Relaxed structures from a DFT study of Be on C's site in C (Fd-3m)

They can include metastable forms and reference structures, such as a clean host or a free molecule. Learned potentials proposed many of the starting structures, and made any amorphous part.

A periodic cell (BeC215, charge -1, net moment 1 μB), relaxed in HSE06:
216
Lattice="0 0 10.6793 0 -10.6793 0 10.6793 0 0" pbc="T T T"
C 0.447 -10.233 0.442
C 4.007 -10.238 0.448
C 7.565 -10.235 0.445
C 5.789 -8.456 0.448
C 9.345 -8.454 0.443
C 0.444 -6.677 0.446
C 7.565 -6.675 0.444
C 2.228 -4.893 0.445
C 5.784 -4.896 0.442
C 9.343 -4.895 0.444
C 0.445 -3.113 0.444
C 4.005 -3.115 0.443
C 7.565 -3.115 0.444
C 2.225 -1.335 0.444
C 5.786 -1.335 0.445
C 9.345 -1.335 0.444
C 2.243 -8.471 0.463
C 4.021 -6.692 0.463
C 6.677 -9.346 1.336
C 10.236 -9.344 1.333
C 1.341 -7.569 1.336
C 8.454 -7.566 1.334
C 3.12 -5.79 1.336
C 6.676 -5.785 1.335
C 10.224 -5.785 1.345
C 1.336 -3.994 1.345
C 4.895 -4.006 1.333
C 8.454 -4.004 1.334
C 3.116 -2.224 1.334
C 6.675 -2.225 1.334
C 10.234 -2.224 1.334
C 1.335 -0.446 1.335
C 4.896 -0.447 1.336
C 8.455 -0.445 1.334
C 3.112 -9.361 1.352
C 4.912 -7.562 1.352
C 2.228 -10.243 2.233
C 5.785 -10.235 2.225
C 9.345 -10.234 2.223
C 0.446 -8.454 2.224
C 4.008 -8.458 2.231
C 7.566 -8.455 2.225
C 2.226 -6.676 2.224
C 5.794 -6.677 2.234
C 9.341 -6.676 2.228
C 0.445 -4.895 2.226
C 4.005 -4.896 2.224
C 7.565 -4.895 2.224
C 2.226 -3.111 2.228
C 5.785 -3.115 2.223
C 9.345 -3.115 2.223
C 0.445 -1.335 2.224
C 4.006 -1.336 2.225
C 7.565 -1.335 2.224
C 1.335 -9.346 3.116
C 4.896 -9.345 3.118
C 8.455 -9.345 3.114
C 3.116 -7.566 3.116
C 6.679 -7.564 3.119
C 10.234 -7.566 3.115
C 1.336 -5.785 3.115
C 4.897 -5.785 3.116
C 8.453 -5.785 3.115
C 3.116 -4.004 3.115
C 6.675 -4.004 3.113
C 10.234 -4.004 3.115
C 1.335 -2.223 3.115
C 4.896 -2.225 3.114
C 8.455 -2.225 3.114
C 3.115 -0.449 3.119
C 6.675 -0.445 3.114
C 10.234 -0.445 3.113
C 0.444 -10.235 4.003
C 4.005 -10.235 4.006
C 7.564 -10.234 4.004
C 2.225 -8.455 4.005
C 5.785 -8.455 4.006
C 9.343 -8.455 4.003
C 0.445 -6.675 4.004
C 4.005 -6.674 4.005
C 7.565 -6.675 4.003
C 2.225 -4.894 4.004
C 5.786 -4.893 4.003
C 9.345 -4.895 4.003
C 0.445 -3.115 4.003
C 4.006 -3.113 4.003
C 7.565 -3.115 4.003
C 2.226 -1.335 4.003
C 5.785 -1.334 4.004
C 9.345 -1.335 4.003
C 3.114 -9.344 4.895
C 6.673 -9.344 4.895
C 10.233 -9.346 4.892
C 1.334 -7.565 4.894
C 4.895 -7.563 4.895
C 8.45 -7.564 4.89
C 3.115 -5.784 4.894
C 6.678 -5.784 4.891
C 10.233 -5.785 4.892
C 1.335 -4.003 4.892
C 4.896 -4.003 4.892
C 8.455 -4.004 4.893
C 3.115 -2.22 4.89
C 6.675 -2.224 4.893
C 10.234 -2.225 4.893
C 1.335 -0.448 4.891
C 4.895 -0.443 4.895
C 8.454 -0.445 4.893
C 2.222 -10.239 5.778
C 5.783 -10.232 5.786
C 9.343 -10.235 5.783
C 0.441 -8.456 5.779
C 4.001 -8.451 5.788
C 7.562 -8.455 5.783
C 2.224 -6.673 5.786
C 5.79 -6.671 5.778
C 9.335 -6.677 5.774
C 0.447 -4.896 5.784
C 4.007 -4.89 5.779
C 7.565 -4.893 5.782
C 2.228 -3.105 5.774
C 5.785 -3.113 5.783
C 9.345 -3.115 5.783
C 0.444 -1.335 5.782
C 4.005 -1.332 5.783
C 7.564 -1.334 5.783
C 1.335 -9.355 6.663
C 4.892 -9.341 6.677
C 8.451 -9.345 6.672
C 3.11 -7.559 6.68
C 6.673 -7.564 6.674
C 10.216 -7.562 6.657
C 1.336 -5.786 6.676
C 4.905 -5.784 6.663
C 8.453 -5.785 6.671
C 3.112 -3.986 6.657
C 6.677 -4.003 6.672
C 10.236 -4.006 6.674
C 1.335 -2.223 6.671
C 4.896 -2.221 6.672
C 8.455 -2.225 6.673
C 3.114 -0.443 6.674
C 6.673 -0.443 6.674
C 10.233 -0.447 6.672
C 0.426 -6.692 7.547
C 2.243 -4.876 7.547
C 0.441 -10.238 7.562
C 4.001 -10.23 7.567
C 7.562 -10.235 7.563
C 2.207 -8.46 7.558
C 5.781 -8.451 7.567
C 9.338 -8.458 7.56
C 4.011 -6.656 7.557
C 7.563 -6.674 7.563
C 5.789 -4.89 7.562
C 9.345 -4.896 7.564
C 0.446 -3.115 7.564
C 4.008 -3.108 7.56
C 7.566 -3.113 7.562
C 2.225 -1.333 7.563
C 5.785 -1.332 7.563
C 9.343 -1.336 7.562
C 1.247 -7.621 8.397
C 10.233 -5.79 8.449
C 3.171 -5.697 8.397
C 1.341 -4.003 8.449
C 10.216 -9.361 8.456
C 3.11 -9.338 8.459
C 6.673 -9.344 8.454
C 4.889 -7.559 8.459
C 8.452 -7.566 8.452
C 6.674 -5.784 8.453
C 4.912 -3.986 8.456
C 8.454 -4.004 8.452
C 3.116 -2.222 8.452
C 6.679 -2.22 8.454
C 10.234 -2.224 8.452
C 1.334 -0.444 8.453
C 4.895 -0.443 8.454
C 8.45 -0.449 8.454
C 2.224 -10.232 9.345
C 5.79 -10.24 9.346
C 9.335 -10.243 9.341
C 0.426 -8.471 9.325
C 7.563 -8.455 9.344
Be 2.286 -6.735 9.283
C 5.782 -6.673 9.345
C 9.344 -6.676 9.342
C 0.444 -4.893 9.34
C 4.021 -4.876 9.325
C 7.565 -4.894 9.343
C 2.226 -3.114 9.342
C 5.794 -3.105 9.341
C 9.341 -3.111 9.342
C 0.445 -1.335 9.343
C 4.005 -1.333 9.344
C 7.565 -1.335 9.343
C 4.011 -8.46 9.362
C 4.905 -9.355 10.234
C 1.336 -9.342 10.232
C 8.453 -9.346 10.233
C 6.674 -7.565 10.234
C 10.233 -7.569 10.227
C 4.893 -5.786 10.232
C 8.454 -5.785 10.232
C 3.12 -4.003 10.227
C 6.676 -4.003 10.233
C 10.224 -3.994 10.233
C 1.336 -2.224 10.232
C 4.897 -2.223 10.233
C 8.453 -2.223 10.233
C 3.115 -0.444 10.234
C 6.678 -0.448 10.234
C 10.233 -0.446 10.233
C 3.171 -7.621 10.321
C 1.247 -5.696 10.322

A periodic cell (BeC215, charge -2), relaxed in HSE06:
216
Lattice="0 0 10.6793 0 -10.6793 0 10.6793 0 0" pbc="T T T"
C 0.445 -10.235 0.444
C 4.005 -10.234 0.444
C 7.569 -10.238 0.445
C 5.799 -8.468 0.448
C 9.345 -8.455 0.444
C 2.228 -8.45 0.447
C 0.45 -6.672 0.447
C 4.067 -6.736 0.382
C 7.565 -6.675 0.444
C 5.78 -4.897 0.447
C 9.345 -4.895 0.444
C 2.164 -4.833 0.382
C 0.432 -3.101 0.448
C 4.003 -3.12 0.447
C 7.565 -3.114 0.444
C 2.225 -1.335 0.444
C 5.786 -1.335 0.444
C 9.341 -1.331 0.445
C 6.683 -9.352 1.331
C 10.227 -9.352 1.337
C 3.115 -9.341 1.334
C 4.904 -7.573 1.314
C 8.455 -7.564 1.334
Be 3.115 -5.785 1.334
C 6.672 -5.785 1.334
C 10.238 -5.785 1.334
C 1.327 -3.996 1.314
C 8.455 -4.005 1.334
C 3.115 -2.228 1.334
C 6.683 -2.217 1.337
C 10.227 -2.217 1.331
C 1.336 -0.445 1.334
C 4.895 -0.445 1.334
C 8.455 -0.445 1.334
C 1.327 -7.574 1.353
C 4.904 -3.996 1.353
C 2.225 -10.234 2.224
C 5.786 -10.235 2.224
C 9.341 -10.238 2.223
C 0.432 -8.468 2.22
C 7.565 -8.455 2.224
C 4.003 -8.45 2.221
C 5.78 -6.672 2.221
C 9.345 -6.675 2.224
C 0.45 -4.897 2.221
C 7.565 -4.895 2.224
C 2.228 -3.12 2.221
C 5.799 -3.101 2.22
C 9.345 -3.114 2.224
C 0.445 -1.335 2.224
C 4.005 -1.335 2.224
C 7.569 -1.331 2.223
C 2.164 -6.736 2.286
C 4.067 -4.833 2.286
C 1.333 -9.348 3.116
C 4.892 -9.342 3.111
C 8.454 -9.345 3.114
C 3.096 -7.574 3.123
C 6.672 -7.562 3.111
C 10.231 -7.567 3.116
C 1.327 -5.804 3.123
C 4.904 -5.765 3.123
C 8.455 -5.785 3.114
C 3.135 -3.996 3.123
C 6.679 -4.003 3.116
C 10.238 -4.008 3.111
C 1.339 -2.228 3.111
C 4.897 -2.221 3.116
C 8.456 -2.224 3.114
C 3.115 -0.445 3.114
C 6.676 -0.444 3.114
C 10.234 -0.446 3.114
C 0.445 -10.236 4.004
C 4.005 -10.235 4.005
C 7.564 -10.234 4.004
C 2.23 -8.468 4.017
C 5.783 -8.452 4.001
C 9.343 -8.455 4.004
C 0.432 -6.67 4.017
C 4.003 -6.672 3.999
C 7.565 -6.674 4.005
C 2.228 -4.897 3.999
C 5.799 -4.899 4.017
C 9.345 -4.895 4.005
C 0.448 -3.117 4.001
C 4.001 -3.101 4.017
C 7.567 -3.114 4.004
C 2.226 -1.335 4.005
C 5.786 -1.333 4.004
C 9.346 -1.336 4.004
C 3.113 -9.352 4.901
C 6.674 -9.343 4.892
C 10.235 -9.345 4.894
C 1.333 -7.567 4.897
C 4.892 -7.562 4.891
C 8.454 -7.565 4.894
C 3.115 -5.785 4.89
C 6.683 -5.782 4.901
C 10.227 -5.787 4.901
C 1.339 -4.008 4.891
C 4.897 -4.003 4.897
C 8.456 -4.004 4.894
C 3.118 -2.217 4.901
C 6.675 -2.225 4.894
C 10.236 -2.226 4.892
C 1.335 -0.446 4.894
C 4.896 -0.444 4.894
C 8.455 -0.445 4.894
C 2.226 -10.238 5.787
C 5.785 -10.234 5.783
C 9.345 -10.234 5.784
C 0.445 -8.455 5.785
C 4.005 -8.455 5.784
C 7.564 -8.454 5.783
C 2.225 -6.675 5.783
C 5.786 -6.674 5.784
C 9.341 -6.674 5.787
C 0.445 -4.895 5.784
C 4.005 -4.895 5.783
C 7.569 -4.895 5.787
C 2.226 -3.114 5.784
C 5.786 -3.114 5.786
C 9.346 -3.115 5.783
C 0.446 -1.336 5.783
C 4.005 -1.331 5.787
C 7.565 -1.335 5.784
C 1.335 -9.345 6.675
C 4.896 -9.345 6.673
C 8.455 -9.344 6.674
C 3.115 -7.564 6.674
C 6.676 -7.565 6.673
C 10.234 -7.565 6.675
C 1.336 -5.785 6.674
C 4.895 -5.785 6.674
C 8.455 -5.785 6.674
C 3.115 -4.005 6.674
C 6.676 -4.004 6.675
C 10.234 -4.004 6.673
C 1.335 -2.224 6.673
C 4.896 -2.224 6.675
C 8.455 -2.225 6.674
C 3.115 -0.445 6.674
C 6.675 -0.445 6.674
C 10.235 -0.445 6.674
C 0.446 -10.234 7.564
C 4.005 -10.238 7.56
C 7.565 -10.234 7.563
C 2.226 -8.455 7.563
C 5.786 -8.455 7.562
C 9.346 -8.454 7.564
C 0.445 -6.674 7.563
C 4.005 -6.675 7.564
C 7.569 -6.674 7.56
C 2.225 -4.895 7.564
C 5.786 -4.895 7.563
C 9.341 -4.895 7.56
C 0.445 -3.114 7.562
C 4.005 -3.114 7.563
C 7.564 -3.115 7.564
C 2.226 -1.331 7.56
C 5.785 -1.336 7.564
C 9.345 -1.335 7.563
C 3.118 -9.352 8.446
C 4.897 -7.567 8.45
C 6.683 -5.787 8.446
C 10.227 -5.782 8.446
C 1.333 -4.003 8.45
C 3.113 -2.217 8.446
C 6.675 -9.345 8.453
C 10.236 -9.343 8.455
C 1.339 -7.562 8.456
C 8.456 -7.565 8.453
C 3.115 -5.785 8.457
C 4.892 -4.008 8.456
C 8.454 -4.004 8.453
C 6.674 -2.226 8.455
C 10.235 -2.225 8.453
C 1.335 -0.444 8.453
C 4.896 -0.446 8.453
C 8.455 -0.445 8.454
C 2.226 -10.235 9.343
C 5.786 -10.236 9.343
C 9.346 -10.234 9.344
C 0.448 -8.452 9.346
C 4.001 -8.468 9.33
C 7.567 -8.455 9.343
C 2.228 -6.672 9.348
C 5.799 -6.67 9.33
C 9.345 -6.674 9.343
C 0.432 -4.899 9.33
C 4.003 -4.897 9.348
C 7.565 -4.895 9.343
C 2.23 -3.101 9.33
C 5.783 -3.117 9.346
C 9.343 -3.114 9.343
C 0.445 -1.333 9.343
C 4.005 -1.335 9.343
C 7.564 -1.336 9.344
C 1.339 -9.342 10.236
C 4.897 -9.348 10.231
C 8.456 -9.345 10.233
C 3.135 -7.574 10.224
C 6.679 -7.567 10.231
C 10.238 -7.562 10.236
C 1.327 -5.765 10.224
C 4.904 -5.804 10.224
C 8.455 -5.785 10.234
C 3.096 -3.996 10.224
C 6.672 -4.008 10.236
C 10.231 -4.003 10.231
C 1.333 -2.221 10.231
C 4.892 -2.228 10.236
C 8.454 -2.224 10.233
C 3.115 -0.445 10.234
C 6.676 -0.446 10.233
C 10.234 -0.444 10.233
